Relaxed structures: Im-3 IrP3(100) on P-43m Cu3TaS4(100)

1 cell of IrP3(100) on 2 of Cu3TaS4(100), with [001] along [011]; the film is strained by −3.9% and −3.9% in the plane and +2.4% along its normal. The learned potential PET-MAD placed the film on the substrate, for up to three pairs of terminations. DFT then relaxed up to 6 Å on each side of the interface, with the rest of the substrate held and the rest of the film rigid, and the same atoms of each slab alone.

The interface (24 Cu, 24 Ir, 72 P, 32 S and 8 Ta atoms), relaxed in r2SCAN+rVV10:
160
Lattice="5.4481 5.4481 0 -5.4481 5.4481 0 0 0 60.48" pbc="T T F"
Cu 2.723 2.725 7.458
S 1.382 1.383 8.622
S -1.34 4.108 8.617
S 1.344 6.791 8.613
S -1.38 9.514 8.619
Ta -2.722 2.724 9.8
Cu -2.652 5.451 9.949
Ta 2.726 2.725 9.991
Cu 0.003 2.796 9.951
Cu 2.644 5.447 9.951
Cu 0 8.092 9.952
S 4.034 6.858 11.195
S 1.412 9.481 11.196
S 1.392 4.053 11.311
S -1.396 6.84 11.312
Cu 2.724 8.171 12.603
Cu 2.723 2.724 12.681
S 1.391 1.391 14.03
S -1.391 4.057 14.03
S 4.057 4.057 14.03
S 1.391 6.839 14.03
Ta -2.724 2.724 15.363
Cu 0 2.724 15.363
Ta 2.724 2.724 15.363
Cu -2.724 5.448 15.363
Cu 2.724 5.448 15.363
Cu 0 8.172 15.363
S -1.391 1.391 16.696
S -4.057 4.057 16.696
S 1.391 4.057 16.696
S -1.391 6.839 16.696
Cu -2.724 2.724 18.087
Cu 2.724 2.724 18.087
S 1.391 1.391 19.478
S -1.391 4.057 19.478
S 4.057 4.057 19.478
S 1.391 6.839 19.478
Ta -2.724 2.724 20.811
Cu 0 2.724 20.811
Ta 2.724 2.724 20.811
Cu -2.724 5.448 20.811
Cu 2.724 5.448 20.811
Cu 0 8.172 20.811
S -1.391 1.391 22.144
S -4.057 4.057 22.144
S 1.391 4.057 22.144
S -1.391 6.839 22.144
Cu 2.716 8.155 23.51
Cu 2.704 2.71 23.569
S -1.349 3.973 24.87
S 1.33 6.861 24.853
S 3.971 4.043 24.967
S -4.025 6.822 24.955
Cu -2.604 5.415 26.16
Cu 2.515 5.387 26.161
Ta 2.717 8.131 26.203
Cu 0.001 8.204 26.224
Cu 0.001 2.67 26.26
Ta -2.726 8.127 26.371
S 4.03 6.663 27.436
S -3.978 4.096 27.481
S -1.298 6.756 27.488
S 1.28 4.011 27.624
Cu 2.886 7.756 29.009
P -0.741 9.13 29.917
P 0.799 7.507 29.976
P -0.714 2.113 30.488
P 0.883 3.697 30.454
P -1.948 4.908 30.693
P -3.38 6.319 30.676
Ir 0.018 0.124 31.426
Ir 2.824 2.923 31.419
Ir 0.114 5.642 31.422
Ir -2.693 2.851 31.48
P 3.543 4.847 32.391
P 2.032 6.356 32.411
P -0.738 7.535 32.394
P 0.831 9.118 32.382
P 0.094 1.285 33.46
P 1.645 2.837 33.457
P -1.529 2.919 33.482
P 0.025 4.466 33.461
P -0.745 7.524 34.606
P 0.854 9.123 34.602
P 3.546 4.832 34.668
P 2.018 6.36 34.676
Ir 0.057 0.15 35.547
Ir -2.669 2.876 35.545
Ir 2.779 2.873 35.546
Ir 0.056 5.598 35.545
P -0.743 2.074 36.495
P 0.853 3.676 36.493
P -1.904 4.836 36.454
P -3.431 6.36 36.452
P 0.106 6.743 37.598
P 1.637 8.293 37.598
P -1.526 8.354 37.597
P 0.004 9.903 37.598
P -0.741 2.074 38.697
P 0.854 3.68 38.696
P -1.906 4.836 38.743
P -3.432 6.361 38.744
Ir 2.779 2.876 39.65
Ir 0.056 0.15 39.65
Ir -2.669 2.873 39.651
Ir 0.057 5.598 39.652
P 3.544 4.836 40.559
P 2.017 6.36 40.557
P -0.743 7.522 40.6
P 0.853 9.124 40.598
P 0.106 1.295 41.703
P 1.637 2.845 41.703
P -1.526 2.905 41.702
P 0.004 4.455 41.703
P 3.542 4.836 42.848
P 2.016 6.361 42.849
P -0.742 7.522 42.802
P 0.854 9.128 42.801
Ir 0.057 0.15 43.757
Ir -2.669 2.876 43.755
Ir 2.779 2.873 43.756
Ir 0.056 5.598 43.755
P -0.743 2.074 44.705
P 0.853 3.676 44.703
P -1.904 4.836 44.664
P -3.431 6.36 44.662
P 0.106 6.743 45.808
P 1.637 8.293 45.807
P -1.526 8.354 45.807
P 0.004 9.903 45.808
P -0.741 2.074 46.907
P 0.854 3.68 46.905
P -1.906 4.836 46.953
P -3.432 6.361 46.954
Ir 0.056 0.15 47.86
Ir -2.669 2.873 47.861
Ir 2.779 2.876 47.859
Ir 0.057 5.598 47.862
P 3.542 4.837 48.729
P 2.017 6.362 48.729
P -0.746 7.524 48.797
P 0.856 9.124 48.796
P 0.105 1.289 49.936
P 1.644 2.832 49.939
P -1.528 2.919 49.938
P 0.011 4.461 49.94
P 3.531 4.849 50.988
P 2.028 6.35 50.988
P -0.72 7.548 50.988
P 0.833 9.102 50.987
Ir 0.02 0.11 51.929
Ir -2.71 2.84 51.928
Ir 2.824 2.914 51.932
Ir 0.094 5.642 51.93
P -1.956 4.892 52.597
P -3.378 6.313 52.587
P -0.686 2.134 52.775
P 0.803 3.623 52.785
P 0.849 7.535 53.366
P -0.729 9.113 53.369

The strained slab of Im-3 IrP3(100) alone (24 Ir and 72 P atoms), relaxed in r2SCAN+rVV10:
96
Lattice="5.4481 5.4481 0 -5.4481 5.4481 0 0 0 38.4" pbc="T T F"
P 0.839 7.425 7.517
P -0.677 8.94 7.517
P -0.665 1.987 8.036
P 0.828 3.481 8.036
P -1.937 4.752 8.203
P -3.348 6.163 8.202
Ir -2.691 2.695 8.927
Ir -5.405 5.41 8.927
Ir 0.12 5.506 8.927
Ir -2.595 8.22 8.927
P 3.559 4.705 9.891
P 2.052 6.211 9.891
P -0.706 7.396 9.906
P 0.868 8.968 9.905
P 0.119 1.145 10.955
P 1.669 2.697 10.955
P -1.507 2.771 10.955
P 0.044 4.323 10.955
P -0.718 7.383 12.11
P 0.88 8.982 12.11
P 3.569 4.694 12.165
P 2.041 6.223 12.164
Ir -2.644 2.736 13.042
Ir -5.366 5.458 13.044
Ir 0.082 5.458 13.043
Ir -2.643 8.181 13.044
P -3.405 6.22 13.95
P -0.717 1.933 13.993
P 0.879 3.536 13.991
P -1.878 4.696 13.951
P 0.131 6.603 15.096
P -1.501 8.213 15.094
P 1.663 8.153 15.095
P 0.03 9.763 15.096
P -0.716 1.934 16.194
P 0.879 3.539 16.193
P -1.88 4.696 16.241
P -3.407 6.221 16.242
Ir -2.643 2.733 17.149
Ir -5.367 5.458 17.148
Ir 0.082 5.458 17.149
Ir -2.644 8.184 17.147
P 3.57 4.696 18.056
P 2.043 6.22 18.055
P -0.717 7.382 18.098
P 0.879 8.984 18.096
P 0.131 1.155 19.201
P 1.663 2.705 19.2
P -1.501 2.765 19.199
P 0.03 4.315 19.201
P 3.568 4.696 20.346
P 2.041 6.221 20.347
P -0.716 7.382 20.299
P 0.879 8.988 20.298
Ir -2.644 2.736 21.252
Ir -5.366 5.458 21.254
Ir 0.082 5.458 21.253
Ir -2.643 8.181 21.254
P -0.717 1.933 22.203
P 0.879 3.536 22.201
P -1.878 4.696 22.161
P -3.405 6.22 22.159
P 0.131 6.603 23.306
P -1.501 8.213 23.304
P 1.663 8.153 23.305
P 0.03 9.763 23.306
P -0.716 1.934 24.404
P 0.879 3.539 24.403
P -1.88 4.696 24.45
P -3.407 6.221 24.452
Ir -2.643 2.733 25.359
Ir -5.367 5.458 25.357
Ir 0.082 5.458 25.359
Ir -2.644 8.184 25.357
P 3.568 4.697 26.227
P 2.043 6.222 26.226
P -0.72 7.384 26.295
P 0.881 8.984 26.294
P 0.131 1.149 27.434
P 1.67 2.691 27.437
P -1.502 2.779 27.435
P 0.036 4.321 27.438
P 3.556 4.709 28.486
P 2.054 6.21 28.485
P -0.695 7.408 28.486
P 0.859 8.962 28.484
Ir -2.684 2.7 29.426
Ir -5.403 5.418 29.427
Ir 0.119 5.502 29.428
Ir -2.598 8.222 29.429
P -1.93 4.752 30.094
P -3.352 6.173 30.084
P -0.66 1.994 30.273
P 0.829 3.483 30.282
P 0.874 7.395 30.863
P -0.704 8.973 30.866
